Relaxed crystal structures

CsKSn2O3 (R-3m), relaxed in r2SCAN+rVV10:
{"group": "R-3m", "cell": {"a": 6.036, "c": 15.683}, "sites": [["K", "3a", 0, 0, 0], ["Cs", "3b", 0, 0, 0.5], ["Sn", "6c", 0, 0, 0.2658], ["O", "9e", 0.5, 0, 0]]}
